Relaxed surfaces of ZnSnN2 (P3m1)

Miller indices refer to the conventional cell with roughly a = 3.3 Å, c = 5.3 Å. A slab's termination, or an adsorbate's site, needn't be the most stable one. Unless it was free, the lattice is the bulk crystal's, which may come from another functional.

A (11-20) slab (14 N, 7 Sn and 7 Zn atoms), relaxed in r2SCAN+rVV10:
28
Lattice="5.3371 0 0 0 5.5321 0 0 0 23.8619" pbc="T T F"
Zn 5.015 0.628 6.834
N 3.328 5.391 6.898
Sn 2.303 3.621 7.188
N 1.007 1.901 7.269
Sn 2.381 0.808 8.594
N 3.41 2.651 8.656
N 1.092 4.553 8.741
Zn 5.298 2.809 8.8
Zn 5.323 0.003 10.326
Sn 2.429 3.615 10.322
N 3.412 5.484 10.276
N 1.04 1.817 10.352
Sn 2.426 0.854 11.931
Zn 0.003 2.727 11.931
N 3.428 2.711 11.931
N 1.047 4.593 11.931
Zn 5.323 0.003 13.535
N 1.04 1.817 13.51
Sn 2.429 3.615 13.54
N 3.412 5.484 13.586
Zn 5.298 2.809 15.062
N 1.092 4.553 15.121
N 3.41 2.651 15.206
Sn 2.381 0.808 15.268
N 1.007 1.901 16.593
Sn 2.303 3.621 16.674
Zn 5.015 0.628 17.028
N 3.328 5.391 16.964

A (11-20) slab (22 N, 11 Sn and 11 Zn atoms), relaxed in r2SCAN+rVV10 with the first 12 atoms held:
44
Lattice="5.3371 0 0 0 5.5321 0 0 0 30.2498" pbc="T T F"
N 3.368 0 13.528
Zn 5.285 0 13.528
N 1.014 1.844 13.528
Sn 2.38 3.688 13.528
Sn 2.38 0.922 15.125
N 3.368 2.766 15.125
Zn 5.285 2.766 15.125
N 1.014 4.61 15.125
N 3.368 0 16.722
Zn 5.285 0 16.722
N 1.014 1.844 16.722
Sn 2.38 3.688 16.722
Zn 4.967 0.656 6.807
N 3.281 5.419 6.865
N 0.956 1.93 7.246
Sn 2.251 3.653 7.16
Sn 2.338 0.839 8.554
N 3.361 2.684 8.627
N 1.042 4.586 8.712
Zn 5.25 2.84 8.781
N 3.366 5.521 10.234
Zn 5.277 0.037 10.302
N 0.986 1.855 10.344
Sn 2.381 3.654 10.297
Sn 2.383 0.903 11.878
N 3.378 2.761 11.908
Zn 5.29 2.763 11.931
N 1.002 4.628 11.904
N 3.378 2.761 18.342
Zn 5.29 2.763 18.319
N 1.002 4.628 18.346
Sn 2.383 0.903 18.372
Zn 5.277 0.037 19.947
N 0.986 1.855 19.905
Sn 2.381 3.654 19.953
N 3.366 5.521 20.016
Zn 5.25 2.84 21.469
N 1.042 4.586 21.538
N 3.361 2.684 21.623
Sn 2.338 0.839 21.695
N 0.956 1.93 23.004
Sn 2.251 3.653 23.089
Zn 4.967 0.656 23.442
N 3.281 5.419 23.385
